Relaxed point defects in Cu2MgSiTe4 (Pmn21)

Each is one defect in a periodic cell, named by the atoms that it adds and removes. Nearby atoms may have rearranged, and its site needn't be the most stable one. Unless it was free, the lattice is the bulk crystal's, which may come from another functional.

One interstitial H atom (Cu12HMg6Si6Te24, charge +1), loosely relaxed in r2SCAN+rVV10:
49
Lattice="0 7.2978 -7.0091 8.5733 0 -7.0091 -8.5733 -7.2978 -7.0091" pbc="T T T"
Te 0.003 -1.164 -18.287
Si 0.003 1.263 -17.55
Te 0.011 -5.818 -15.046
Te -2.256 -2.507 -14.968
Te 0.017 1.506 -15.029
Te 6.313 4.815 -14.977
Te -4.25 1.197 -14.777
Te 4.308 1.206 -14.768
Mg 0.029 -1.11 -14.187
Si -4.262 -1.244 -14.092
Cu -2.14 -4.907 -14.033
Cu -2.14 2.414 -14.02
Cu 2.183 2.394 -13.995
Te -2.018 -4.828 -11.479
Te 2 -4.803 -11.502
Te -4.331 -1.449 -11.539
Te 4.259 -1.432 -11.534
Te -2.016 2.51 -11.468
Te 2.033 2.54 -11.454
Te 6.565 2.517 -11.467
Te 4.296 5.838 -11.523
Te 0.101 -1.134 -11.336
H -1.756 -1.078 -11.176
Mg -4.323 -6.175 -10.555
Cu -2.196 -2.453 -10.537
Cu 2.206 -2.49 -10.453
Cu -6.487 -2.416 -10.488
Mg -4.31 1.158 -10.539
Mg 4.301 1.157 -10.538
Si 0.016 1.346 -10.527
Cu 2.115 4.948 -10.505
Cu 6.452 4.911 -10.515
Te -6.266 -2.519 -7.954
Te -2.245 -2.477 -7.958
Te 0.007 1.488 -8.008
Te 2.293 4.804 -7.958
Te 2.295 -2.5 -7.924
Te 4.304 1.195 -7.758
Si -4.274 -1.233 -7.064
Mg 0.018 6.193 -7.068
Cu -6.39 -4.925 -7.035
Si 4.315 -1.239 -7.041
Mg 0.031 -1.102 -7.037
Cu -2.146 2.421 -7.009
Cu 2.18 2.403 -7.012
Te 2.005 2.505 -4.469
Te -0.022 -1.175 -4.259
Si -0.012 1.264 -3.552
Cu -2.161 -2.383 -3.511

One interstitial H atom (Cu12HMg6Si6Te24, charge -1), loosely relaxed in r2SCAN+rVV10:
49
Lattice="0 7.2978 -7.0091 8.5733 0 -7.0091 -8.5733 -7.2978 -7.0091" pbc="T T T"
Te -0.016 -1.208 -18.222
Si 0.03 1.241 -17.544
Te 0.023 -5.804 -15.005
Te 0.033 1.49 -15.017
Te 2.203 -2.375 -14.879
Te 6.391 4.85 -14.91
Te -2.499 -2.34 -14.838
Te -4.28 1.275 -14.776
Te 4.371 1.22 -14.713
Mg -0.192 -1.123 -14.073
Cu -2.114 -4.74 -14.041
Cu -2.123 2.375 -13.957
Cu 2.208 2.371 -14.008
Si -4.99 -0.962 -13.766
H -6.258 -0.334 -13.201
Te -1.977 -4.829 -11.458
Te 2.048 -4.809 -11.474
Te 4.322 -1.449 -11.474
Te 2.028 2.457 -11.461
Te 4.325 5.8 -11.499
Te -4.249 -1.501 -11.391
Te -1.993 2.472 -11.403
Te 6.603 2.521 -11.394
Te 0.025 -1.207 -11.26
Cu 2.123 4.876 -10.575
Mg -4.268 -6.201 -10.535
Cu -2.061 -2.453 -10.48
Cu 2.154 -2.42 -10.49
Mg -4.297 1.096 -10.49
Mg 4.321 1.146 -10.493
Si 0.017 1.214 -10.51
Cu -6.44 -2.349 -10.419
Cu 6.457 4.901 -10.331
Te 0.007 1.39 -7.975
Te 2.202 4.63 -8.035
Te -2.304 -2.52 -7.923
Te 2.326 -2.516 -7.935
Te 4.36 1.187 -7.706
Cu -6.389 -4.783 -7.043
Si 4.342 -1.257 -7.015
Si -4.289 -1.223 -6.999
Mg 0.009 -1.199 -7.044
Mg 0.194 6.207 -6.985
Cu 2.177 2.286 -6.95
Cu -2.083 2.454 -6.943
Te 2.046 2.519 -4.41
Te 0.006 -1.181 -4.262
Si 0.036 1.255 -3.504
Cu -2.102 -2.41 -3.45
